Relaxed structures: Fm-3m VN(100) on Pnma SrSnO3(010)

4 cells of VN(100) on 1 of SrSnO3(010), with [01-1] along [001]; the film is strained by −1.4% and −1.4% in the plane and +1.0% along its normal. The learned potential PET-MAD placed the film on the substrate, for up to three pairs of terminations. DFT then relaxed up to 6 Å on each side of the interface, with the rest of the substrate held and the rest of the film rigid, and the same atoms of each slab alone.

The interface (24 N, 30 O, 10 Sn, 10 Sr and 24 V atoms), relaxed in r2SCAN+rVV10:
98
Lattice="5.7181 0 0 0 5.7189 0 0 0 44.8" pbc="T T F"
O 0.296 0.087 6.972
O 2.564 2.946 6.973
Sr 0.093 2.667 7.147
Sr 2.773 5.524 7.147
O 4.036 1.17 8.772
O 4.541 4.031 8.768
Sn 2.87 2.846 8.986
Sn 5.71 5.705 8.984
O 1.186 1.665 9.264
O 1.673 4.523 9.263
Sr 2.837 0.162 11.042
O 3.232 2.777 11.014
Sr 0.023 3.024 11.042
O 5.347 5.635 11.014
O 1.242 1.615 12.754
O 1.617 4.475 12.754
Sn 0 0 13.036
Sn 2.859 2.859 13.036
O 4.101 1.244 13.318
O 4.476 4.103 13.318
O 0.38 0.071 15.056
Sr 5.689 2.712 15.056
O 2.479 2.93 15.056
Sr 2.888 5.571 15.056
O 4.101 1.244 16.794
O 4.476 4.103 16.794
Sn 0 0 17.076
Sn 2.859 2.859 17.076
O 1.242 1.615 17.358
O 1.617 4.475 17.358
Sr 2.83 0.148 19.097
O 3.24 2.789 19.097
Sr 0.029 3.007 19.097
O 5.338 5.648 19.097
O 1.24 1.619 20.828
O 1.619 4.478 20.829
Sn 5.715 0.005 21.105
Sn 2.862 2.864 21.106
O 4.098 1.242 21.415
O 4.479 4.1 21.414
O 0.378 0.033 23.11
O 2.481 2.895 23.112
Sr 5.691 2.768 23.197
Sr 2.884 5.623 23.197
O 4.28 1.384 24.94
O 4.306 4.235 24.946
Sn 2.847 2.817 25.096
Sn 0.009 5.677 25.09
O 1.418 1.402 25.379
O 1.452 4.274 25.377
N 2.888 2.829 27.262
N 2.916 5.714 27.345
N 5.707 5.688 27.256
N 0.015 2.849 27.435
V 1.453 1.348 27.51
V 1.478 4.306 27.509
V 4.322 1.417 27.573
V 4.265 4.272 27.575
V 0.083 0.028 29.35
V 0.033 2.834 29.407
V 2.928 2.893 29.351
V 2.854 5.697 29.365
N 1.492 1.447 29.543
N 4.313 1.41 29.541
N 1.456 4.27 29.544
N 4.347 4.312 29.542
N 0.044 0.001 31.529
N 2.903 2.859 31.532
N 0.029 2.848 31.577
N 2.89 5.708 31.562
V 1.473 1.431 31.662
V 4.308 1.397 31.67
V 1.462 4.272 31.663
V 4.337 4.288 31.668
V 0.039 0.001 33.642
V 2.898 0.001 33.642
N 1.469 1.431 33.642
N 4.328 1.431 33.642
V 0.039 2.861 33.642
V 2.898 2.861 33.642
N 1.469 4.29 33.642
N 4.328 4.29 33.642
N 0.041 2.857 35.683
N 2.9 2.857 35.683
N 0.041 5.716 35.683
N 2.9 5.716 35.683
V 1.469 1.426 35.815
V 4.328 1.426 35.815
V 1.469 4.286 35.815
V 4.328 4.286 35.815
V 0.039 0.002 37.618
V 2.898 0.002 37.618
V 0.039 2.861 37.618
V 2.898 2.861 37.618
N 1.472 1.433 37.881
N 4.331 1.433 37.881
N 1.472 4.293 37.881
N 4.331 4.293 37.881

The strained slab of Fm-3m VN(100) alone (24 N and 24 V atoms), relaxed in r2SCAN+rVV10:
48
Lattice="5.7181 0 0 0 5.7189 0 0 0 24" pbc="T T F"
N 0.206 2.755 6.727
N 3.063 2.751 6.728
N 0.204 5.612 6.705
N 3.066 5.614 6.705
V 1.631 1.313 6.999
V 4.5 1.318 6.999
V 1.638 4.192 6.999
V 4.489 4.188 6.998
V 3.051 2.729 8.831
V 0.222 2.776 8.83
V 0.192 5.588 8.816
V 3.081 5.636 8.816
N 1.621 1.309 8.929
N 4.514 1.331 8.928
N 1.654 4.193 8.929
N 4.48 4.171 8.929
N 0.175 5.573 10.947
N 3.097 5.649 10.948
N 3.034 2.716 10.954
N 0.237 2.787 10.954
V 1.572 1.264 11.071
V 4.56 1.369 11.067
V 4.429 4.131 11.07
V 1.698 4.239 11.068
N 1.64 1.324 13.033
N 4.499 1.324 13.033
V 0.21 2.754 13.033
V 3.069 2.754 13.033
N 1.64 4.184 13.033
N 4.499 4.184 13.033
V 0.21 5.613 13.033
V 3.069 5.613 13.033
N 0.212 2.75 15.075
N 3.072 2.75 15.075
N 0.212 5.61 15.075
N 3.072 5.61 15.075
V 1.64 1.319 15.207
V 4.499 1.319 15.207
V 1.64 4.179 15.207
V 4.499 4.179 15.207
V 0.21 2.755 17.01
V 3.069 2.755 17.01
V 0.21 5.614 17.01
V 3.069 5.614 17.01
N 1.643 1.327 17.273
N 4.502 1.327 17.273
N 1.643 4.186 17.273
N 4.502 4.186 17.273

The interface (24 N, 30 O, 10 Sn, 10 Sr and 24 V atoms), relaxed in r2SCAN+rVV10:
98
Lattice="5.7181 0 0 0 5.7189 0 0 0 44.8" pbc="T T F"
O 1.209 1.628 6.849
O 1.644 4.476 6.863
Sn 2.815 2.835 7.108
Sn 0.05 5.699 7.115
O 4.165 1.298 7.307
O 4.42 4.159 7.307
Sr 5.684 2.725 9.034
Sr 2.896 5.584 9.032
O 0.364 0.062 9.107
O 2.497 2.914 9.104
O 4.093 1.234 10.825
O 4.482 4.096 10.822
Sn 2.861 2.86 11.119
Sn 5.717 5.718 11.119
O 1.242 1.615 11.394
O 1.617 4.475 11.394
Sr 2.83 0.148 13.132
O 3.24 2.789 13.132
Sr 0.029 3.007 13.132
O 5.338 5.648 13.132
O 1.242 1.615 14.87
O 1.617 4.475 14.87
Sn 0 0 15.152
Sn 2.859 2.859 15.152
O 4.101 1.244 15.434
O 4.476 4.103 15.434
O 0.38 0.071 17.173
Sr 5.689 2.712 17.173
O 2.479 2.93 17.173
Sr 2.888 5.571 17.173
O 4.101 1.244 18.911
O 4.476 4.103 18.911
Sn 0 0 19.193
Sn 2.859 2.859 19.193
O 1.242 1.615 19.475
O 1.617 4.475 19.475
Sr 2.836 0.151 21.176
O 3.218 2.789 21.215
Sr 0.021 3.008 21.177
O 5.358 5.649 21.214
O 1.23 1.627 22.985
O 1.625 4.485 22.983
Sn 2.873 2.85 23.245
Sn 5.701 5.71 23.245
O 4.069 1.213 23.433
O 4.506 4.073 23.434
Sr 0.067 2.663 25.023
Sr 2.78 5.521 25.025
O 0.261 0.135 25.287
O 2.601 2.994 25.282
N 4.352 1.705 27.366
N 4.26 4.56 27.366
V 5.619 0.214 27.56
N 1.437 1.728 27.606
V 2.984 3.076 27.57
N 1.458 4.591 27.606
V 2.878 0.34 27.866
V 0.025 3.2 27.866
V 4.3 1.734 29.495
V 4.32 4.593 29.494
N 0.011 0.305 29.63
V 1.451 1.727 29.641
N 2.888 3.165 29.635
V 1.449 4.593 29.64
N 2.897 0.293 29.75
N 0.006 3.153 29.749
N 1.45 1.722 31.74
N 4.312 1.727 31.697
N 1.453 4.587 31.739
N 4.309 4.584 31.698
V 0.024 0.292 31.827
V 2.869 3.15 31.826
V 2.932 0.298 31.867
V 5.69 3.16 31.868
N 0.025 0.299 33.812
N 2.884 0.299 33.812
V 1.455 1.729 33.812
V 4.314 1.729 33.812
N 0.025 3.159 33.812
N 2.884 3.159 33.812
V 1.455 4.588 33.812
V 4.314 4.588 33.812
N 1.457 1.725 35.854
N 4.316 1.725 35.854
N 1.457 4.585 35.854
N 4.316 4.585 35.854
V 0.025 0.294 35.986
V 2.884 0.294 35.986
V 0.025 3.154 35.986
V 2.884 3.154 35.986
V 1.454 1.729 37.789
V 4.313 1.729 37.789
V 1.454 4.589 37.789
V 4.313 4.589 37.789
N 0.029 0.302 38.052
N 2.888 0.302 38.052
N 0.029 3.161 38.052
N 2.888 3.161 38.052
